Relaxed structures from a DFT study of B on Si's site at the 90° Shockley partial in Si (Fd-3m)

They can include metastable forms and reference structures, such as a clean host or a free molecule. Learned potentials proposed many of the starting structures, and made any amorphous part.

The defect in the dipole's cell (BSi575), relaxed in r2SCAN:
576
Lattice="18.8433 -18.9121 -0.0004 21.0148 18.9121 -0.0003 0 0 15.3992" pbc="T T T"
Si 16.452 -12.993 0.049
Si 23.087 -12.986 0.046
Si 18.668 -12.204 0.041
Si 25.262 -12.147 0.036
Si 11.929 -9.854 0.033
Si 14.167 -9.051 0
Si 9.705 -5.79 0.048
Si 30.717 5.791 0.044
Si 26.255 9.055 0
Si 28.494 9.854 0.033
Si 15.149 12.182 0.036
Si 21.749 12.213 0.042
Si 17.328 13.01 0.046
Si 21.007 -16.151 0.105
Si 16.551 -15.354 0.094
Si 7.474 -6.658 0.053
Si 9.694 -3.373 0.069
B 31.766 -2.897 0.134
Si 5.062 -2.751 0.112
Si 35.355 2.748 0.108
Si 8.648 2.896 0.129
Si 30.723 3.376 0.063
Si 4.343 3.57 0.104
Si 32.946 6.658 0.051
Si 23.966 12.997 0.051
Si 17.223 15.365 0.105
Si 23.862 15.357 0.097
Si 19.408 16.16 0.106
Si 37.939 -0.395 0.196
Si 2.479 0.402 0.198
Si 4.736 -0.394 0.264
Si 35.681 0.393 0.261
Si 31.404 -0.886 0.492
Si 9.089 0.618 0.534
Si 29.12 -0.655 1.408
Si 11.361 0.628 1.422
Si 15.747 -0.395 1.687
Si 22.425 -0.385 1.748
Si 18.009 0.397 1.748
Si 24.689 0.402 1.685
Si 30.744 -6.779 1.847
Si 26.375 -5.925 1.837
Si 26.46 -3.593 1.787
Si 32.72 -3.561 1.812
Si 13.15 -3.474 1.823
Si 19.908 -3.539 1.823
Si 28.68 -2.926 1.758
Si 15.451 -2.742 1.816
Si 22.146 -2.735 1.812
Si 18.287 2.748 1.811
Si 24.978 2.749 1.815
Si 11.776 2.911 1.782
Si 27.279 3.478 1.822
Si 13.991 3.598 1.799
Si 20.524 3.551 1.822
Si 14.053 5.937 1.84
Si 15.291 -9.845 1.929
Si 21.948 -9.844 1.916
Si 28.523 -9.791 1.861
Si 17.524 -9.058 1.917
Si 24.145 -9.037 1.904
Si 17.561 -6.693 1.874
Si 24.17 -6.694 1.862
Si 13.085 -5.856 1.879
Si 19.794 -5.9 1.864
Si 32.899 -5.907 1.942
Si 20.631 5.911 1.864
Si 27.339 5.859 1.878
Si 16.257 6.711 1.863
Si 22.864 6.7 1.873
Si 9.687 6.804 1.857
Si 16.275 9.058 1.905
Si 22.897 9.064 1.917
Si 11.906 9.818 1.862
Si 25.129 9.846 1.93
Si 18.474 9.858 1.916
Si 17.691 -16.145 2.027
Si 19.89 -15.352 2.022
Si 13.083 -13.033 1.981
Si 19.784 -12.995 1.972
Si 15.31 -12.219 1.968
Si 21.983 -12.199 1.963
Si 10.814 -9.029 1.959
Si 10.827 -6.623 1.961
Si 6.317 -5.889 1.984
Si 6.241 -3.516 2.024
Si 34.909 -2.773 2.012
Si 8.464 -2.651 2.031
Si 31.945 2.609 2.004
Si 5.438 2.768 2.04
Si 34.163 3.501 2.015
Si 7.568 3.661 2.041
Si 7.508 5.994 1.967
Si 29.597 6.624 1.958
Si 29.609 9.029 1.959
Si 18.431 12.214 1.961
Si 25.104 12.217 1.97
Si 20.633 13.003 1.973
Si 20.521 15.36 2.022
Si 22.723 16.15 2.03
Si 1.405 -0.401 2.116
Si 39.011 0.407 2.114
Si 34.607 -0.42 2.205
Si 5.804 0.42 2.212
Si 32.307 0.256 2.325
Si 8.085 -0.313 2.393
Si 12.375 -0.305 3.417
Si 28.079 0.293 3.394
Si 25.777 -0.398 3.58
Si 14.67 0.406 3.588
Si 29.653 -3.741 3.733
Si 16.556 -3.538 3.747
Si 23.222 -3.527 3.737
Si 18.818 -2.75 3.744
Si 25.45 -2.742 3.705
Si 12.025 -2.647 3.74
Si 19.088 -0.397 3.68
Si 21.345 0.408 3.678
Si 28.405 2.639 3.733
Si 14.998 2.751 3.716
Si 21.612 2.761 3.743
Si 17.22 3.543 3.739
Si 23.874 3.547 3.745
Si 10.773 3.761 3.732
Si 18.639 -9.842 3.847
Si 25.228 -9.823 3.835
Si 14.168 -9.051 3.849
Si 20.855 -9.048 3.836
Si 27.425 -9.044 3.789
Si 14.199 -6.669 3.808
Si 20.89 -6.688 3.794
Si 27.432 -6.725 3.769
Si 29.652 -6.046 3.764
Si 16.454 -5.903 3.794
Si 23.106 -5.884 3.782
Si 17.322 5.901 3.783
Si 23.972 5.91 3.793
Si 10.779 6.066 3.771
Si 12.999 6.746 3.769
Si 19.538 6.701 3.793
Si 26.227 6.674 3.807
Si 13 9.066 3.788
Si 19.567 9.062 3.836
Si 15.188 9.866 3.824
Si 21.784 9.851 3.847
Si 16.548 -15.354 3.943
Si 16.452 -12.993 3.898
Si 23.082 -12.992 3.895
Si 18.668 -12.204 3.89
Si 25.256 -12.157 3.886
Si 11.929 -9.854 3.882
Si 7.474 -6.658 3.904
Si 9.705 -5.79 3.898
Si 9.694 -3.374 3.92
Si 31.793 -2.891 3.899
Si 30.734 3.36 3.901
Si 30.721 5.78 3.89
Si 32.947 6.657 3.899
Si 26.254 9.056 3.85
Si 28.494 9.855 3.883
Si 15.146 12.208 3.861
Si 21.748 12.213 3.891
Si 17.331 13.008 3.892
Si 23.965 12.997 3.901
Si 17.194 15.358 3.927
Si 23.863 15.357 3.947
Si 19.384 16.158 3.943
Si 21.005 -16.153 3.955
Si 5.062 -2.751 3.962
Si 37.935 -0.394 4.043
Si 2.478 0.4 4.048
Si 35.35 2.751 3.954
Si 8.648 2.897 3.979
Si 4.34 3.566 3.954
Si 4.736 -0.395 4.114
Si 35.677 0.396 4.105
Si 31.339 -0.624 4.359
Si 9.089 0.618 4.384
Si 29.074 -0.621 5.268
Si 11.361 0.629 5.272
Si 15.747 -0.395 5.537
Si 24.692 0.401 5.529
Si 26.443 -3.583 5.65
Si 28.658 -2.9 5.637
Si 22.426 -0.385 5.595
Si 18.01 0.397 5.599
Si 11.777 2.912 5.631
Si 13.991 3.599 5.649
Si 28.521 -9.795 5.713
Si 30.737 -6.782 5.706
Si 17.562 -6.691 5.724
Si 24.17 -6.692 5.713
Si 13.085 -5.856 5.728
Si 19.796 -5.899 5.714
Si 26.376 -5.922 5.689
Si 13.151 -3.474 5.673
Si 19.911 -3.539 5.672
Si 15.453 -2.742 5.667
Si 22.15 -2.735 5.658
Si 18.286 2.749 5.662
Si 24.979 2.747 5.663
Si 27.281 3.475 5.665
Si 20.524 3.551 5.672
Si 14.052 5.939 5.69
Si 20.63 5.912 5.714
Si 27.34 5.856 5.725
Si 16.255 6.718 5.708
Si 22.864 6.7 5.723
Si 9.686 6.801 5.708
Si 16.271 9.067 5.747
Si 11.905 9.815 5.713
Si 13.089 -13.022 5.831
Si 19.783 -12.995 5.822
Si 15.315 -12.213 5.818
Si 21.982 -12.2 5.814
Si 15.294 -9.84 5.779
Si 21.948 -9.844 5.767
Si 17.526 -9.056 5.767
Si 10.814 -9.029 5.808
Si 24.144 -9.036 5.755
Si 10.827 -6.624 5.811
Si 32.915 -5.968 5.811
Si 6.316 -5.889 5.834
Si 7.507 5.992 5.818
Si 29.599 6.619 5.804
Si 29.611 9.026 5.807
Si 22.896 9.065 5.768
Si 25.128 9.846 5.78
Si 18.472 9.859 5.765
Si 18.431 12.214 5.811
Si 25.103 12.218 5.82
Si 20.631 13.004 5.821
Si 17.688 -16.145 5.876
Si 19.888 -15.353 5.871
Si 32.841 -3.637 5.856
Si 6.239 -3.517 5.875
Si 34.977 -2.761 5.884
Si 8.462 -2.651 5.881
Si 31.956 2.648 5.871
Si 5.437 2.767 5.89
Si 34.176 3.517 5.867
Si 7.567 3.66 5.891
Si 20.509 15.36 5.864
Si 22.714 16.149 5.875
Si 1.403 -0.402 5.965
Si 39.01 0.406 5.962
Si 34.616 -0.414 6.057
Si 5.803 0.419 6.063
Si 8.084 -0.313 6.243
Si 32.335 0.311 6.225
Si 12.375 -0.304 7.267
Si 28.056 0.31 7.261
Si 25.761 -0.395 7.436
Si 14.67 0.407 7.437
Si 19.09 -0.397 7.529
Si 21.347 0.407 7.528
Si 27.424 -9.045 7.64
Si 20.889 -6.688 7.644
Si 27.429 -6.725 7.621
Si 29.649 -6.048 7.623
Si 16.455 -5.902 7.644
Si 23.105 -5.885 7.633
Si 29.654 -3.744 7.591
Si 16.56 -3.538 7.597
Si 23.212 -3.527 7.592
Si 18.824 -2.75 7.595
Si 25.435 -2.739 7.567
Si 12.025 -2.647 7.589
Si 28.401 2.652 7.586
Si 14.998 2.752 7.566
Si 21.613 2.76 7.592
Si 17.218 3.549 7.589
Si 23.876 3.545 7.594
Si 10.773 3.76 7.582
Si 17.319 5.91 7.633
Si 23.973 5.909 7.642
Si 10.779 6.065 7.622
Si 12.998 6.745 7.62
Si 19.537 6.703 7.643
Si 12.999 9.066 7.642
Si 16.453 -12.991 7.749
Si 23.082 -12.992 7.745
Si 18.669 -12.203 7.741
Si 25.255 -12.158 7.736
Si 11.93 -9.852 7.733
Si 18.639 -9.842 7.697
Si 25.227 -9.823 7.686
Si 14.169 -9.05 7.7
Si 20.854 -9.048 7.686
Si 14.2 -6.668 7.658
Si 9.705 -5.79 7.748
Si 30.718 5.79 7.744
Si 26.228 6.672 7.655
Si 19.565 9.063 7.687
Si 26.255 9.054 7.699
Si 15.195 9.847 7.685
Si 21.781 9.853 7.697
Si 28.496 9.852 7.732
Si 15.16 12.181 7.736
Si 21.745 12.214 7.742
Si 17.337 13.004 7.746
Si 21.003 -16.154 7.805
Si 16.551 -15.352 7.794
Si 7.474 -6.66 7.753
Si 9.694 -3.374 7.769
Si 31.782 -2.887 7.828
Si 5.055 -2.752 7.812
Si 35.353 2.755 7.807
Si 8.648 2.897 7.829
Si 30.73 3.375 7.762
Si 4.338 3.566 7.804
Si 32.948 6.661 7.751
Si 23.963 12.997 7.751
Si 17.227 15.356 7.803
Si 23.852 15.357 7.796
Si 19.407 16.159 7.806
Si 37.94 -0.394 7.895
Si 2.476 0.4 7.897
Si 4.734 -0.395 7.963
Si 35.683 0.399 7.959
Si 31.337 -0.61 8.223
Si 9.089 0.618 8.234
Si 29.069 -0.617 9.12
Si 11.361 0.629 9.122
Si 15.748 -0.395 9.386
Si 22.424 -0.384 9.449
Si 18.011 0.397 9.447
Si 24.687 0.403 9.388
Si 26.377 -5.92 9.543
Si 26.444 -3.581 9.504
Si 13.151 -3.474 9.522
Si 19.913 -3.538 9.526
Si 28.66 -2.898 9.494
Si 15.453 -2.741 9.515
Si 22.153 -2.735 9.518
Si 18.287 2.749 9.509
Si 24.978 2.749 9.515
Si 11.777 2.912 9.482
Si 27.279 3.479 9.521
Si 13.991 3.599 9.498
Si 20.524 3.551 9.521
Si 14.052 5.939 9.541
Si 15.295 -9.839 9.629
Si 21.948 -9.843 9.617
Si 28.521 -9.793 9.564
Si 17.527 -9.055 9.617
Si 24.145 -9.035 9.606
Si 30.737 -6.778 9.565
Si 17.563 -6.69 9.574
Si 24.171 -6.69 9.565
Si 13.085 -5.856 9.578
Si 19.797 -5.899 9.565
Si 20.631 5.912 9.563
Si 27.34 5.86 9.577
Si 16.255 6.719 9.566
Si 22.865 6.7 9.572
Si 9.686 6.802 9.559
Si 16.27 9.068 9.615
Si 22.896 9.064 9.616
Si 11.905 9.817 9.566
Si 25.129 9.845 9.628
Si 18.472 9.859 9.618
Si 17.689 -16.145 9.728
Si 19.889 -15.352 9.722
Si 13.089 -13.02 9.682
Si 19.784 -12.995 9.672
Si 15.316 -12.211 9.668
Si 21.983 -12.199 9.664
Si 10.814 -9.029 9.659
Si 10.827 -6.623 9.66
Si 32.916 -5.97 9.673
Si 6.316 -5.889 9.683
Si 6.239 -3.517 9.722
Si 34.978 -2.761 9.743
Si 8.462 -2.651 9.729
Si 31.957 2.652 9.727
Si 5.437 2.767 9.739
Si 34.177 3.519 9.721
Si 7.567 3.661 9.741
Si 7.508 5.993 9.668
Si 29.599 6.621 9.66
Si 29.61 9.028 9.659
Si 18.43 12.213 9.668
Si 25.103 12.217 9.669
Si 20.63 13.004 9.675
Si 20.508 15.36 9.732
Si 22.714 16.149 9.733
Si 32.843 -3.641 9.772
Si 1.404 -0.401 9.816
Si 39.01 0.406 9.815
Si 34.619 -0.413 9.908
Si 5.803 0.42 9.912
Si 8.084 -0.313 10.093
Si 32.34 0.316 10.087
Si 12.375 -0.305 11.116
Si 28.06 0.31 11.118
Si 25.766 -0.395 11.288
Si 14.67 0.406 11.287
Si 16.556 -3.538 11.447
Si 23.229 -3.525 11.449
Si 18.818 -2.749 11.444
Si 25.459 -2.74 11.434
Si 12.025 -2.647 11.438
Si 19.088 -0.396 11.379
Si 21.346 0.409 11.38
Si 28.402 2.651 11.438
Si 14.999 2.751 11.415
Si 21.612 2.761 11.443
Si 17.221 3.543 11.438
Si 23.874 3.547 11.445
Si 10.774 3.761 11.433
Si 18.64 -9.841 11.548
Si 25.23 -9.82 11.536
Si 14.168 -9.051 11.55
Si 20.856 -9.047 11.537
Si 27.427 -9.041 11.491
Si 14.199 -6.668 11.508
Si 20.892 -6.686 11.495
Si 27.435 -6.72 11.474
Si 29.653 -6.036 11.482
Si 16.454 -5.902 11.493
Si 23.108 -5.883 11.486
Si 29.662 -3.729 11.454
Si 17.323 5.901 11.482
Si 23.972 5.91 11.492
Si 10.78 6.067 11.473
Si 12.999 6.746 11.47
Si 19.538 6.701 11.492
Si 26.227 6.674 11.506
Si 13 9.067 11.494
Si 19.568 9.062 11.537
Si 26.255 9.055 11.549
Si 15.188 9.867 11.548
Si 21.784 9.851 11.547
Si 16.549 -15.353 11.645
Si 16.453 -12.991 11.6
Si 23.083 -12.991 11.595
Si 18.669 -12.203 11.591
Si 25.257 -12.155 11.586
Si 11.929 -9.853 11.583
Si 7.474 -6.658 11.602
Si 9.705 -5.79 11.597
Si 9.694 -3.373 11.618
Si 30.733 3.365 11.624
Si 30.719 5.784 11.598
Si 32.947 6.659 11.602
Si 28.494 9.855 11.582
Si 15.144 12.21 11.618
Si 21.748 12.212 11.593
Si 17.33 13.007 11.6
Si 23.965 12.996 11.6
Si 23.863 15.357 11.646
Si 21.005 -16.153 11.655
Si 5.062 -2.751 11.661
Si 37.937 -0.394 11.747
Si 2.478 0.401 11.747
Si 35.351 2.751 11.661
Si 8.648 2.897 11.679
Si 4.34 3.567 11.654
Si 17.193 15.356 11.68
Si 19.384 16.158 11.669
Si 31.795 -2.898 11.755
Si 4.736 -0.394 11.813
Si 35.681 0.396 11.815
Si 31.348 -0.613 12.078
Si 9.089 0.618 12.083
Si 29.08 -0.621 12.971
Si 11.36 0.628 12.971
Si 15.747 -0.395 13.236
Si 24.693 0.402 13.241
Si 22.427 -0.385 13.299
Si 18.009 0.397 13.298
Si 11.777 2.911 13.331
Si 13.991 3.598 13.348
Si 28.524 -9.79 13.414
Si 30.745 -6.776 13.421
Si 17.561 -6.692 13.423
Si 24.177 -6.686 13.415
Si 13.085 -5.856 13.428
Si 19.794 -5.9 13.414
Si 26.384 -5.912 13.395
Si 26.489 -3.575 13.37
Si 13.15 -3.474 13.372
Si 19.908 -3.539 13.372
Si 28.721 -2.904 13.397
Si 15.451 -2.741 13.365
Si 22.146 -2.735 13.362
Si 18.287 2.748 13.36
Si 24.978 2.749 13.365
Si 27.278 3.478 13.371
Si 20.524 3.551 13.371
Si 14.053 5.937 13.39
Si 20.631 5.911 13.413
Si 27.339 5.859 13.427
Si 16.257 6.711 13.411
Si 22.865 6.7 13.422
Si 9.687 6.805 13.409
Si 11.906 9.821 13.415
Si 13.085 -13.03 13.532
Si 19.785 -12.993 13.522
Si 15.312 -12.216 13.518
Si 21.985 -12.197 13.514
Si 15.292 -9.843 13.479
Si 21.952 -9.841 13.467
Si 17.524 -9.057 13.467
Si 10.814 -9.028 13.509
Si 24.149 -9.031 13.457
Si 10.827 -6.623 13.51
Si 6.317 -5.889 13.533
Si 32.897 -5.896 13.548
Si 7.509 5.994 13.518
Si 29.597 6.625 13.508
Si 29.609 9.03 13.508
Si 16.276 9.057 13.456
Si 22.897 9.064 13.467
Si 25.129 9.846 13.479
Si 18.474 9.859 13.467
Si 18.431 12.214 13.518
Si 25.104 12.217 13.519
Si 20.632 13.003 13.523
Si 17.691 -16.144 13.577
Si 19.891 -15.351 13.571
Si 6.241 -3.516 13.573
Si 34.908 -2.776 13.617
Si 8.463 -2.65 13.58
Si 31.952 2.616 13.592
Si 5.438 2.768 13.589
Si 34.168 3.506 13.573
Si 7.568 3.662 13.591
Si 20.521 15.36 13.574
Si 22.723 16.15 13.578
Si 1.405 -0.401 13.665
Si 39.012 0.407 13.665
Si 32.718 -3.557 13.823
Si 34.614 -0.422 13.759
Si 5.804 0.42 13.762
Si 8.085 -0.313 13.943
Si 32.331 0.271 13.971
Si 12.375 -0.305 14.966
Si 28.081 0.305 14.974
Si 25.779 -0.395 15.141
Si 14.67 0.406 15.137
Si 19.088 -0.397 15.229
Si 21.345 0.408 15.229
Si 27.44 -9.019 15.339
Si 20.889 -6.687 15.343
Si 27.46 -6.692 15.32
Si 29.678 -5.977 15.322
Si 16.453 -5.903 15.343
Si 23.104 -5.884 15.333
Si 29.897 -3.661 15.322
Si 16.556 -3.538 15.297
Si 23.216 -3.526 15.29
Si 18.819 -2.75 15.293
Si 25.44 -2.739 15.266
Si 12.025 -2.647 15.289
Si 28.4 2.649 15.289
Si 14.998 2.751 15.265
Si 21.613 2.761 15.293
Si 17.22 3.543 15.288
Si 23.875 3.547 15.295
Si 10.773 3.759 15.282
Si 17.322 5.902 15.332
Si 23.972 5.91 15.343
Si 10.779 6.065 15.321
Si 12.999 6.743 15.319
Si 19.538 6.701 15.342
Si 13.001 9.063 15.34
Si 18.638 -9.842 15.397
Si 25.241 -9.809 15.385
Si 20.854 -9.048 15.386
Si 14.199 -6.669 15.357
Si 26.227 6.673 15.357
Si 19.568 9.062 15.386
Si 15.196 9.847 15.384
Si 21.784 9.851 15.397
